Relaxed structures: I-42d CuAlSe2(101) on Fdd2 Sr3As4(110)

4 cells of CuAlSe2(101) on 2 of Sr3As4(110), with [010] along [1-10]; the film is strained by +4.3% and −3.0% in the plane and −1.0% along its normal. The learned potential PET-MAD placed the film on the substrate, for up to three pairs of terminations. DFT then relaxed up to 6 Å on each side of the interface, with the rest of the substrate held and the rest of the film rigid, and the same atoms of each slab alone.

The interface (40 Al, 64 As, 40 Cu, 80 Se and 48 Sr atoms), relaxed in r2SCAN+rVV10:
272
Lattice="0 11.6323 0 -11.9673 0 0 0 0 60.48" pbc="T T F"
As -11.874 8.869 6.679
As -5.891 8.869 6.679
Sr -10.629 6.184 7.532
Sr -4.645 6.184 7.532
Sr -6.062 0.095 7.655
Sr -0.079 0.095 7.655
As -6.018 3.261 8.242
As -0.035 3.261 8.242
As -7.526 5.221 8.365
As -1.542 5.221 8.365
As -10.266 9.26 8.465
As -4.282 9.26 8.465
Sr -7.408 8.394 9.374
Sr -1.425 8.394 9.374
Sr -8.975 2.768 9.547
Sr -2.991 2.768 9.547
As -7.66 0.033 10.226
As -1.677 0.033 10.226
As -11.935 1.852 10.376
As -5.951 1.852 10.376
As -10.412 7.593 10.388
As -4.428 7.593 10.388
Sr -6.142 4.958 11.273
Sr -0.159 4.958 11.273
Sr -10.628 10.704 11.344
Sr -4.644 10.704 11.344
As -6.093 7.98 12.185
As -0.109 7.98 12.185
As -9.085 4.154 12.325
As -3.101 4.154 12.325
Sr -7.63 1.411 13.178
Sr -1.646 1.411 13.178
Sr -9.126 7.187 13.227
Sr -3.142 7.187 13.227
As -10.581 0.531 14.149
As -4.597 0.531 14.149
As -8.961 10.291 14.104
As -2.978 10.291 14.104
As -7.465 4.54 14.158
As -1.482 4.54 14.158
Sr -10.464 3.69 15.114
Sr -4.48 3.69 15.114
Sr -11.96 9.506 15.114
Sr -5.976 9.506 15.114
As -7.465 2.841 16.07
As -1.482 2.841 16.07
As -10.581 6.849 16.079
As -4.597 6.849 16.079
As -8.961 8.722 16.124
As -2.978 8.722 16.124
Sr -9.126 0.194 17.001
Sr -3.142 0.194 17.001
Sr -7.63 5.969 17.05
Sr -1.646 5.969 17.05
As -9.085 3.227 17.903
As -3.101 3.227 17.903
As -6.093 11.033 18.043
As -0.109 11.033 18.043
Sr -6.134 2.433 18.946
Sr -0.15 2.433 18.946
Sr -10.622 8.29 18.897
Sr -4.638 8.29 18.897
As -11.953 5.538 19.822
As -5.969 5.538 19.822
As -7.589 7.41 19.867
As -1.605 7.41 19.867
As -10.457 11.419 19.876
As -4.474 11.419 19.876
Sr -8.968 4.753 20.832
Sr -2.984 4.753 20.832
Sr -7.472 10.569 20.832
Sr -1.488 10.569 20.832
As -7.589 2.096 21.798
As -1.605 2.096 21.798
As -11.953 3.969 21.842
As -5.969 3.969 21.842
As -10.457 9.72 21.788
As -4.474 9.72 21.788
Sr -6.134 7.073 22.719
Sr -0.15 7.073 22.719
Sr -10.622 1.216 22.768
Sr -4.638 1.216 22.768
As -9.054 6.316 23.573
As -6.093 10.106 23.621
As -0.109 10.106 23.621
As -3.128 6.265 23.728
Sr -7.672 3.481 24.6
Sr -1.72 3.51 24.634
Sr -9.065 9.32 24.581
Sr -3.186 9.31 24.696
As -7.485 6.584 25.491
As -1.468 6.696 25.506
As -3.019 0.755 25.683
As -10.702 2.555 25.688
As -9.019 0.769 25.795
As -4.674 2.602 25.811
Sr -10.453 5.827 26.244
Sr -0.07 11.486 26.425
Sr -4.563 5.826 26.494
Sr -6.067 11.613 26.682
As -10.624 8.826 27.179
As -7.545 4.876 27.354
As -1.45 5.074 27.439
As -4.665 9.009 27.486
As -3.061 10.962 27.74
As -9.242 10.719 27.819
Sr -7.767 7.962 28.437
Sr -1.531 8.177 28.385
Sr -9.439 2.398 28.595
Sr -3.154 2.543 28.643
Cu -11.497 4.89 28.866
As -9.182 5.353 29.094
As -3.172 5.646 29.158
Cu -4.436 7.73 29.46
Cu -10.281 11.071 29.881
Se -6.325 0.539 30.175
Se -0.368 3.039 30.194
Se -6.165 6.495 30.57
Se -0.033 9.567 30.591
Cu -1.655 5.078 30.833
Cu -5.231 2.235 31.155
Cu -7.662 1.926 31.642
Se -3.876 9.359 31.578
Cu -1.863 10.555 31.655
Se -9.784 0.824 31.782
Se -9.936 6.571 31.824
Se -3.75 3.752 31.936
Cu -7.793 7.541 31.897
Al -5.597 10.947 32.157
Al -11.685 2.246 32.302
Al -5.614 5.251 32.43
Al -11.621 8.13 32.421
Se -1.476 6.588 32.857
Se -7.457 9.607 32.918
Se -1.509 0.8 33.007
Se -7.447 3.786 33.035
Al -3.288 8.038 33.53
Al -9.38 5.142 33.608
Al -9.306 10.936 33.614
Al -3.347 2.161 33.682
Se -5.139 0.657 34.147
Se -11.138 3.629 34.193
Se -5.072 6.629 34.3
Se -11.084 9.515 34.299
Cu -6.962 8.075 34.736
Cu -6.922 2.2 34.786
Cu -0.965 5.18 34.766
Cu -0.976 10.956 34.826
Se -8.72 0.712 35.451
Se -2.736 3.62 35.451
Se -8.72 6.528 35.451
Se -2.736 9.436 35.451
Cu -10.508 2.218 36.074
Cu -4.524 5.126 36.074
Cu -10.508 8.034 36.074
Cu -4.524 10.943 36.074
Se -0.348 0.738 36.683
Se -6.331 3.646 36.683
Se -0.348 6.554 36.683
Se -6.331 9.462 36.683
Al -2.137 2.208 37.297
Al -8.12 5.117 37.297
Al -2.137 8.025 37.297
Al -8.12 10.933 37.297
Se -3.948 0.774 37.912
Se -9.932 3.682 37.912
Se -3.948 6.59 37.912
Se -9.932 9.498 37.912
Al -5.763 2.208 38.526
Al -11.747 5.116 38.526
Al -5.763 8.024 38.526
Al -11.747 10.932 38.526
Se -7.556 0.741 39.137
Se -1.573 3.649 39.137
Se -7.556 6.557 39.137
Se -1.573 9.466 39.137
Cu -9.371 2.211 39.75
Cu -3.387 5.12 39.75
Cu -9.371 8.028 39.75
Cu -3.387 10.936 39.75
Se -11.162 0.712 40.374
Se -5.178 3.62 40.374
Se -11.162 6.528 40.374
Se -5.178 9.436 40.374
Cu -0.982 2.218 40.997
Cu -6.966 5.126 40.997
Cu -0.982 8.034 40.997
Cu -6.966 10.943 40.997
Se -2.789 0.738 41.605
Se -8.773 3.646 41.605
Se -2.789 6.554 41.605
Se -8.773 9.462 41.605
Al -4.578 2.208 42.22
Al -10.562 5.117 42.22
Al -4.578 8.025 42.22
Al -10.562 10.933 42.22
Se -6.39 0.774 42.835
Se -0.406 3.682 42.835
Se -6.39 6.59 42.835
Se -0.406 9.498 42.835
Al -8.205 2.208 43.449
Al -2.221 5.116 43.449
Al -8.205 8.024 43.449
Al -2.221 10.932 43.449
Se -9.998 0.741 44.06
Se -4.014 3.649 44.06
Se -9.998 6.557 44.06
Se -4.014 9.466 44.06
Cu -11.812 2.211 44.673
Cu -5.829 5.12 44.673
Cu -11.812 8.028 44.673
Cu -5.829 10.936 44.673
Se -1.636 0.712 45.297
Se -7.62 3.62 45.297
Se -1.636 6.528 45.297
Se -7.62 9.436 45.297
Cu -3.423 2.218 45.919
Cu -9.407 5.126 45.919
Cu -3.423 8.034 45.919
Cu -9.407 10.943 45.919
Se -5.231 0.738 46.528
Se -11.214 3.646 46.528
Se -5.231 6.554 46.528
Se -11.214 9.462 46.528
Al -7.02 2.208 47.143
Al -1.036 5.117 47.143
Al -7.02 8.025 47.143
Al -1.036 10.933 47.143
Se -8.831 0.774 47.757
Se -2.847 3.682 47.757
Se -8.831 6.59 47.757
Se -2.847 9.498 47.757
Al -10.646 2.208 48.371
Al -4.663 5.116 48.371
Al -10.646 8.024 48.371
Al -4.663 10.932 48.371
Se -0.494 0.768 48.964
Se -6.477 3.677 48.964
Se -0.494 6.585 48.964
Se -6.477 9.493 48.964
Cu -2.301 2.216 49.708
Cu -8.285 5.124 49.708
Cu -2.301 8.032 49.708
Cu -8.285 10.94 49.708
Se -4.147 0.728 50.205
Se -10.131 3.636 50.205
Se -4.147 6.544 50.205
Se -10.131 9.453 50.205
Cu -5.843 2.359 50.885
Cu -11.826 5.267 50.885
Cu -5.843 8.175 50.885
Cu -11.826 11.083 50.885
Se -7.718 0.888 51.42
Se -1.734 3.796 51.42
Se -7.718 6.704 51.42
Se -1.734 9.612 51.42
Al -9.64 2.24 52.124
Al -3.656 5.148 52.124
Al -9.64 8.056 52.124
Al -3.656 10.964 52.124
Al -1.427 1.792 52.606
Al -7.41 4.7 52.606
Al -1.427 7.608 52.606
Al -7.41 10.516 52.606
Se -11.33 0.74 52.849
Se -5.346 3.648 52.849
Se -11.33 6.556 52.849
Se -5.346 9.464 52.849
Se -3.086 0.807 53.848
Se -9.069 3.715 53.848
Se -3.086 6.623 53.848
Se -9.069 9.531 53.848

The strained slab of I-42d CuAlSe2(101) alone (40 Al, 40 Cu and 80 Se atoms), relaxed in r2SCAN+rVV10:
160
Lattice="0 11.6323 0 -11.9673 0 0 0 0 38.4" pbc="T T F"
Se -6.253 0.418 7.389
Se -0.269 3.326 7.389
Se -6.253 6.234 7.389
Se -0.269 9.142 7.389
Cu -4.989 2.122 8.095
Cu -10.971 5.03 8.095
Cu -4.988 7.938 8.095
Cu -10.972 10.846 8.095
Cu -7.499 1.893 8.723
Cu -1.515 4.802 8.723
Cu -7.499 7.71 8.723
Cu -1.515 10.617 8.723
Se -9.744 0.896 8.987
Se -3.76 3.804 8.987
Se -9.744 6.712 8.987
Se -3.76 9.62 8.987
Al -11.651 2.337 9.441
Al -5.667 5.245 9.441
Al -11.651 8.153 9.441
Al -5.667 11.061 9.441
Se -1.468 0.85 10.147
Se -7.452 3.758 10.147
Se -1.468 6.666 10.147
Se -7.452 9.574 10.147
Al -3.346 2.228 10.767
Al -9.33 5.136 10.767
Al -3.346 8.044 10.767
Al -9.33 10.952 10.767
Se -5.125 0.76 11.392
Se -11.108 3.668 11.391
Se -5.125 6.576 11.391
Se -11.108 9.484 11.392
Cu -6.947 2.243 11.963
Cu -0.963 5.151 11.963
Cu -6.947 8.059 11.963
Cu -0.963 10.967 11.963
Se -8.73 0.728 12.616
Se -2.746 3.636 12.616
Se -8.73 6.544 12.616
Se -2.746 9.452 12.616
Cu -10.517 2.234 13.239
Cu -4.534 5.142 13.239
Cu -10.517 8.05 13.239
Cu -4.534 10.958 13.239
Se -0.357 0.753 13.848
Se -6.341 3.662 13.848
Se -0.357 6.57 13.848
Se -6.341 9.478 13.848
Al -2.146 2.224 14.462
Al -8.13 5.132 14.462
Al -2.146 8.04 14.462
Al -8.13 10.948 14.462
Se -3.958 0.789 15.077
Se -9.941 3.697 15.077
Se -3.958 6.606 15.077
Se -9.941 9.514 15.077
Al -5.773 2.223 15.691
Al -11.757 5.131 15.691
Al -5.773 8.039 15.691
Al -11.757 10.947 15.691
Se -7.566 0.757 16.302
Se -1.582 3.665 16.302
Se -7.566 6.573 16.302
Se -1.582 9.481 16.302
Cu -9.381 2.227 16.916
Cu -3.397 5.135 16.916
Cu -9.381 8.043 16.916
Cu -3.397 10.951 16.916
Se -11.171 0.728 17.539
Se -5.188 3.636 17.539
Se -11.171 6.544 17.539
Se -5.188 9.452 17.539
Cu -0.992 2.234 18.162
Cu -6.975 5.142 18.162
Cu -0.992 8.05 18.162
Cu -6.975 10.958 18.162
Se -2.799 0.753 18.771
Se -8.783 3.662 18.771
Se -2.799 6.57 18.771
Se -8.783 9.478 18.771
Al -4.588 2.224 19.385
Al -10.571 5.132 19.385
Al -4.588 8.04 19.385
Al -10.571 10.948 19.385
Se -6.399 0.789 20
Se -0.416 3.697 20
Se -6.399 6.606 20
Se -0.416 9.514 20
Al -8.215 2.223 20.614
Al -2.231 5.131 20.614
Al -8.215 8.039 20.614
Al -2.231 10.947 20.614
Se -10.008 0.757 21.225
Se -4.024 3.665 21.225
Se -10.008 6.573 21.225
Se -4.024 9.481 21.225
Cu -11.822 2.227 21.838
Cu -5.838 5.135 21.838
Cu -11.822 8.043 21.838
Cu -5.838 10.951 21.838
Se -1.645 0.728 22.462
Se -7.629 3.636 22.462
Se -1.645 6.544 22.462
Se -7.629 9.452 22.462
Cu -3.433 2.234 23.085
Cu -9.417 5.142 23.085
Cu -3.433 8.05 23.085
Cu -9.417 10.958 23.085
Se -5.24 0.753 23.694
Se -11.224 3.662 23.694
Se -5.24 6.57 23.694
Se -11.224 9.478 23.694
Al -7.029 2.224 24.308
Al -1.046 5.132 24.308
Al -7.029 8.04 24.308
Al -1.046 10.948 24.308
Se -8.841 0.789 24.923
Se -2.857 3.697 24.923
Se -8.841 6.606 24.923
Se -2.857 9.514 24.923
Al -10.656 2.223 25.537
Al -4.672 5.131 25.537
Al -10.656 8.039 25.537
Al -4.672 10.947 25.537
Se -0.503 0.784 26.129
Se -6.487 3.692 26.129
Se -0.503 6.6 26.129
Se -6.487 9.508 26.129
Cu -2.311 2.232 26.873
Cu -8.295 5.14 26.873
Cu -2.311 8.048 26.873
Cu -8.295 10.956 26.873
Se -4.157 0.744 27.37
Se -10.14 3.652 27.37
Se -4.157 6.56 27.37
Se -10.14 9.468 27.37
Cu -5.852 2.375 28.05
Cu -11.836 5.283 28.05
Cu -5.852 8.191 28.05
Cu -11.836 11.099 28.05
Se -7.727 0.904 28.585
Se -1.744 3.812 28.585
Se -7.727 6.72 28.585
Se -1.744 9.628 28.585
Al -9.65 2.255 29.289
Al -3.666 5.163 29.289
Al -9.65 8.072 29.289
Al -3.666 10.98 29.289
Al -1.436 1.807 29.771
Al -7.42 4.715 29.771
Al -1.436 7.624 29.771
Al -7.42 10.532 29.771
Se -11.339 0.756 30.014
Se -5.356 3.664 30.014
Se -11.339 6.572 30.014
Se -5.356 9.48 30.014
Se -3.095 0.823 31.013
Se -9.079 3.731 31.013
Se -3.095 6.639 31.013
Se -9.079 9.547 31.013

The interface (40 Al, 64 As, 40 Cu, 80 Se and 48 Sr atoms), relaxed in r2SCAN+rVV10:
272
Lattice="0 11.6323 0 -11.9673 0 0 0 0 60.48" pbc="T T F"
As -11.874 8.869 6.617
As -5.891 8.869 6.617
Sr -10.629 6.184 7.471
Sr -4.645 6.184 7.471
Sr -6.062 0.095 7.594
Sr -0.079 0.095 7.594
As -6.018 3.261 8.18
As -0.035 3.261 8.18
As -7.526 5.221 8.303
As -1.542 5.221 8.303
As -10.266 9.26 8.404
As -4.282 9.26 8.404
Sr -7.408 8.394 9.313
Sr -1.425 8.394 9.313
Sr -8.975 2.768 9.485
Sr -2.991 2.768 9.485
As -7.66 0.033 10.164
As -1.677 0.033 10.164
As -11.935 1.852 10.314
As -5.951 1.852 10.314
As -10.412 7.593 10.326
As -4.428 7.593 10.326
Sr -6.142 4.958 11.211
Sr -0.159 4.958 11.211
Sr -10.628 10.704 11.283
Sr -4.644 10.704 11.283
As -6.093 7.98 12.123
As -0.109 7.98 12.123
As -9.085 4.154 12.264
As -3.101 4.154 12.264
Sr -7.63 1.411 13.117
Sr -1.646 1.411 13.117
Sr -9.126 7.187 13.166
Sr -3.142 7.187 13.166
As -8.961 10.291 14.043
As -2.978 10.291 14.043
As -10.581 0.531 14.087
As -4.597 0.531 14.087
As -7.465 4.54 14.097
As -1.482 4.54 14.097
Sr -10.464 3.69 15.052
Sr -4.48 3.69 15.052
Sr -11.96 9.506 15.052
Sr -5.976 9.506 15.052
As -7.465 2.841 16.008
As -1.482 2.841 16.008
As -10.581 6.849 16.018
As -4.597 6.849 16.018
As -8.961 8.722 16.062
As -2.978 8.722 16.062
Sr -9.126 0.194 16.939
Sr -3.142 0.194 16.939
Sr -7.63 5.969 16.988
Sr -1.646 5.969 16.988
As -9.085 3.227 17.841
As -3.101 3.227 17.841
As -6.093 11.033 17.982
As -0.109 11.033 17.982
Sr -10.622 8.29 18.835
Sr -4.638 8.29 18.835
Sr -6.134 2.433 18.884
Sr -0.15 2.433 18.884
As -11.953 5.538 19.761
As -5.969 5.538 19.761
As -7.589 7.41 19.805
As -1.605 7.41 19.805
As -10.457 11.419 19.815
As -4.474 11.419 19.815
Sr -8.968 4.753 20.771
Sr -2.984 4.753 20.771
Sr -7.472 10.569 20.771
Sr -1.488 10.569 20.771
As -7.589 2.096 21.736
As -1.605 2.096 21.736
As -10.457 9.72 21.727
As -4.474 9.72 21.727
As -11.953 3.969 21.78
As -5.969 3.969 21.78
Sr -10.622 1.216 22.706
Sr -4.638 1.216 22.706
Sr -6.134 7.073 22.657
Sr -0.15 7.073 22.657
As -3.115 6.344 23.545
As -9.08 6.3 23.569
As -6.093 10.106 23.56
As -0.109 10.106 23.56
Sr -3.03 9.373 24.512
Sr -7.627 3.447 24.556
Sr -1.744 3.552 24.55
Sr -9.056 9.304 24.567
As -8.971 0.678 25.423
As -1.523 6.638 25.418
As -2.898 0.841 25.496
As -10.593 2.532 25.614
As -7.614 6.571 25.568
As -4.693 2.596 25.673
Sr -10.642 5.551 26.103
Sr -4.588 5.977 26.235
Sr -5.818 11.417 26.437
Sr -11.91 11.631 26.631
As -4.195 8.92 27.311
As -7.346 4.817 27.394
As -1.69 5.282 27.492
As -8.635 10.882 27.455
As -2.949 11.004 27.572
Sr -1.362 8.245 28.351
As -10.303 9.347 28.42
Sr -3.337 2.732 28.463
Sr -8.975 2.137 28.598
As -9.442 5.083 28.625
Sr -7.633 7.722 28.626
As -3.544 5.818 29.064
Se -11.711 0.889 29.963
Se -5.715 9.443 30.217
Se -5.897 3.311 30.424
Se -11.929 6.341 30.419
Al -10.242 10.659 30.548
Al -3.961 7.787 30.562
Al -9.882 5.294 30.946
Se -8.306 0.405 31.257
Se -2.148 9.277 31.252
Se -2.172 3.406 31.364
Se -8.043 6.628 31.608
Al -0.276 2.081 31.978
Al -4.299 2.568 32.004
Al -6.355 5.042 32.042
Al -6.49 10.688 32.03
Al -0.424 7.859 32.112
Se -10.426 3.552 32.584
Se -4.508 6.455 32.589
Se -10.612 9.392 32.604
Se -4.529 0.35 32.698
Cu -8.702 1.942 33.117
Cu -2.798 4.899 33.168
Cu -2.562 10.664 33.208
Cu -8.807 8.018 33.414
Se -0.874 0.659 33.844
Se -6.919 3.53 33.867
Se -0.969 6.403 33.94
Se -6.898 9.337 33.958
Cu -5.073 1.994 34.375
Cu -11.087 4.923 34.46
Cu -5.061 7.84 34.478
Cu -11.061 10.793 34.518
Se -9.234 0.629 35.105
Se -3.284 3.503 35.12
Se -9.29 6.408 35.143
Se -3.258 9.333 35.113
Al -1.467 2.059 35.734
Al -7.451 4.967 35.734
Al -1.467 7.875 35.734
Al -7.451 10.784 35.734
Se -5.64 0.586 36.348
Se -11.623 3.494 36.348
Se -5.64 6.402 36.348
Se -11.623 9.31 36.348
Al -9.808 2.06 36.962
Al -3.824 4.968 36.962
Al -9.808 7.876 36.962
Al -3.824 10.784 36.962
Se -2.031 0.618 37.574
Se -8.015 3.526 37.574
Se -2.031 6.434 37.574
Se -8.015 9.343 37.574
Cu -6.2 2.056 38.187
Cu -0.217 4.964 38.187
Cu -6.2 7.872 38.187
Cu -0.217 10.78 38.187
Se -10.393 0.648 38.81
Se -4.41 3.556 38.81
Se -10.393 6.464 38.81
Se -4.41 9.372 38.81
Cu -2.622 2.049 39.433
Cu -8.606 4.957 39.433
Cu -2.622 7.866 39.433
Cu -8.606 10.774 39.433
Se -6.798 0.622 40.042
Se -0.815 3.53 40.042
Se -6.798 6.438 40.042
Se -0.815 9.346 40.042
Al -10.993 2.059 40.656
Al -5.01 4.967 40.656
Al -10.993 7.875 40.656
Al -5.01 10.784 40.656
Se -3.198 0.586 41.271
Se -9.182 3.494 41.271
Se -3.198 6.402 41.271
Se -9.182 9.31 41.271
Al -7.366 2.06 41.885
Al -1.383 4.968 41.885
Al -7.366 7.876 41.885
Al -1.383 10.784 41.885
Se -11.557 0.618 42.497
Se -5.573 3.526 42.497
Se -11.557 6.434 42.497
Se -5.573 9.343 42.497
Cu -3.759 2.056 43.11
Cu -9.743 4.964 43.11
Cu -3.759 7.872 43.11
Cu -9.743 10.78 43.11
Se -7.952 0.648 43.733
Se -1.968 3.556 43.733
Se -7.952 6.464 43.733
Se -1.968 9.372 43.733
Cu -0.181 2.049 44.356
Cu -6.164 4.957 44.356
Cu -0.181 7.866 44.356
Cu -6.164 10.774 44.356
Se -4.357 0.622 44.965
Se -10.341 3.53 44.965
Se -4.357 6.438 44.965
Se -10.341 9.346 44.965
Al -8.552 2.059 45.579
Al -2.568 4.967 45.579
Al -8.552 7.875 45.579
Al -2.568 10.784 45.579
Se -0.757 0.586 46.194
Se -6.74 3.494 46.194
Se -0.757 6.402 46.194
Se -6.74 9.31 46.194
Al -4.925 2.06 46.808
Al -10.909 4.968 46.808
Al -4.925 7.876 46.808
Al -10.909 10.784 46.808
Se -9.116 0.618 47.42
Se -3.132 3.526 47.42
Se -9.116 6.434 47.42
Se -3.132 9.343 47.42
Cu -1.317 2.056 48.033
Cu -7.301 4.964 48.033
Cu -1.317 7.872 48.033
Cu -7.301 10.78 48.033
Se -5.511 0.648 48.656
Se -11.494 3.556 48.656
Se -5.511 6.464 48.656
Se -11.494 9.372 48.656
Cu -9.718 2.038 49.303
Cu -3.734 4.946 49.303
Cu -9.718 7.854 49.303
Cu -3.734 10.762 49.303
Se -1.911 0.613 49.87
Se -7.894 3.522 49.87
Se -1.911 6.43 49.87
Se -7.894 9.338 49.87
Al -6.118 2.057 50.508
Al -0.135 4.965 50.508
Al -6.118 7.873 50.508
Al -0.135 10.781 50.508
Se -10.225 0.525 51.115
Se -4.242 3.433 51.115
Se -10.225 6.341 51.115
Se -4.242 9.249 51.115
Al -2.452 1.947 51.826
Al -8.435 4.855 51.826
Al -2.452 7.763 51.826
Al -8.435 10.671 51.826
Se -6.518 0.47 52.271
Se -0.534 3.378 52.271
Se -6.518 6.286 52.271
Se -0.534 9.194 52.271
Cu -10.252 2.406 52.535
Cu -4.268 5.314 52.535
Cu -10.252 8.222 52.535
Cu -4.268 11.13 52.535
Cu -7.757 2.169 53.102
Cu -1.773 5.077 53.102
Cu -7.757 7.985 53.102
Cu -1.773 10.893 53.102
Se -3.023 0.953 53.881
Se -9.007 3.861 53.881
Se -3.023 6.769 53.881
Se -9.007 9.678 53.881

The strained slab of I-42d CuAlSe2(101) alone (40 Al, 40 Cu and 80 Se atoms), relaxed in r2SCAN+rVV10:
160
Lattice="0 11.6323 0 -11.9673 0 0 0 0 38.4" pbc="T T F"
Se -11.833 0.542 7.372
Se -5.851 3.45 7.371
Se -11.833 6.358 7.371
Se -5.85 9.266 7.371
Se -8.121 0.605 8.392
Se -2.138 3.512 8.392
Se -8.121 6.421 8.392
Se -2.138 9.328 8.392
Al -4.21 2.466 8.639
Al -10.193 5.374 8.639
Al -4.21 8.282 8.639
Al -10.193 11.19 8.639
Al -0.449 2.006 9.098
Al -6.433 4.914 9.098
Al -0.449 7.822 9.098
Al -6.433 10.73 9.098
Se -4.507 0.445 9.794
Se -10.49 3.353 9.794
Se -4.507 6.261 9.794
Se -10.49 9.169 9.794
Cu -8.61 1.907 10.35
Cu -2.626 4.815 10.35
Cu -8.61 7.723 10.35
Cu -2.626 10.631 10.35
Se -0.926 0.616 11.02
Se -6.91 3.524 11.02
Se -0.926 6.432 11.02
Se -6.91 9.34 11.02
Cu -5.074 2.012 11.512
Cu -11.057 4.92 11.513
Cu -5.074 7.828 11.513
Cu -11.057 10.736 11.512
Se -9.256 0.575 12.26
Se -3.273 3.483 12.261
Se -9.256 6.391 12.26
Se -3.273 9.299 12.26
Al -1.454 2.045 12.861
Al -7.438 4.953 12.861
Al -1.454 7.861 12.861
Al -7.438 10.769 12.861
Se -5.627 0.572 13.476
Se -11.611 3.48 13.476
Se -5.627 6.388 13.476
Se -11.611 9.296 13.476
Al -9.795 2.046 14.09
Al -3.812 4.954 14.09
Al -9.795 7.862 14.09
Al -3.812 10.77 14.09
Se -2.018 0.604 14.702
Se -8.002 3.512 14.702
Se -2.018 6.42 14.702
Se -8.002 9.328 14.702
Cu -6.188 2.042 15.315
Cu -0.204 4.95 15.315
Cu -6.188 7.858 15.315
Cu -0.204 10.766 15.315
Se -10.381 0.633 15.938
Se -4.397 3.542 15.938
Se -10.381 6.45 15.938
Se -4.397 9.358 15.938
Cu -2.609 2.035 16.561
Cu -8.593 4.943 16.561
Cu -2.609 7.851 16.561
Cu -8.593 10.759 16.561
Se -6.786 0.608 17.17
Se -0.802 3.516 17.17
Se -6.786 6.424 17.17
Se -0.802 9.332 17.17
Al -10.98 2.045 17.784
Al -4.997 4.953 17.784
Al -10.98 7.861 17.784
Al -4.997 10.769 17.784
Se -3.185 0.572 18.399
Se -9.169 3.48 18.399
Se -3.185 6.388 18.399
Se -9.169 9.296 18.399
Al -7.354 2.046 19.013
Al -1.37 4.954 19.013
Al -7.354 7.862 19.013
Al -1.37 10.77 19.013
Se -11.544 0.604 19.624
Se -5.561 3.512 19.624
Se -11.544 6.42 19.624
Se -5.561 9.328 19.624
Cu -3.746 2.042 20.238
Cu -9.73 4.95 20.238
Cu -3.746 7.858 20.238
Cu -9.73 10.766 20.238
Se -7.939 0.633 20.861
Se -1.955 3.542 20.861
Se -7.939 6.45 20.861
Se -1.955 9.358 20.861
Cu -0.168 2.035 21.484
Cu -6.152 4.943 21.484
Cu -0.168 7.851 21.484
Cu -6.152 10.759 21.484
Se -4.344 0.608 22.093
Se -10.328 3.516 22.093
Se -4.344 6.424 22.093
Se -10.328 9.332 22.093
Al -8.539 2.045 22.707
Al -2.555 4.953 22.707
Al -8.539 7.861 22.707
Al -2.555 10.769 22.707
Se -0.744 0.572 23.322
Se -6.728 3.48 23.322
Se -0.744 6.388 23.322
Se -6.728 9.296 23.322
Al -4.912 2.046 23.936
Al -10.896 4.954 23.936
Al -4.912 7.862 23.936
Al -10.896 10.77 23.936
Se -9.103 0.604 24.547
Se -3.119 3.512 24.547
Se -9.103 6.42 24.547
Se -3.119 9.328 24.547
Cu -1.305 2.042 25.16
Cu -7.288 4.95 25.16
Cu -1.305 7.858 25.16
Cu -7.288 10.766 25.16
Se -5.498 0.633 25.784
Se -11.481 3.542 25.784
Se -5.498 6.45 25.784
Se -11.481 9.358 25.784
Cu -9.705 2.024 26.431
Cu -3.721 4.932 26.431
Cu -9.705 7.84 26.431
Cu -3.721 10.748 26.431
Se -1.898 0.599 26.997
Se -7.882 3.507 26.997
Se -1.898 6.415 26.997
Se -7.882 9.323 26.997
Al -6.106 2.043 27.636
Al -0.122 4.951 27.636
Al -6.106 7.859 27.636
Al -0.122 10.767 27.636
Se -10.212 0.511 28.242
Se -4.229 3.419 28.242
Se -10.212 6.327 28.242
Se -4.229 9.235 28.242
Al -2.439 1.933 28.953
Al -8.423 4.841 28.953
Al -2.439 7.749 28.953
Al -8.423 10.657 28.953
Se -6.505 0.456 29.399
Se -0.522 3.364 29.399
Se -6.505 6.272 29.399
Se -0.522 9.18 29.399
Cu -10.239 2.392 29.663
Cu -4.255 5.3 29.663
Cu -10.239 8.208 29.663
Cu -4.255 11.116 29.663
Cu -7.744 2.155 30.23
Cu -1.76 5.063 30.23
Cu -7.744 7.971 30.23
Cu -1.76 10.879 30.23
Se -3.01 0.939 31.009
Se -8.994 3.847 31.009
Se -3.01 6.755 31.009
Se -8.994 9.663 31.009
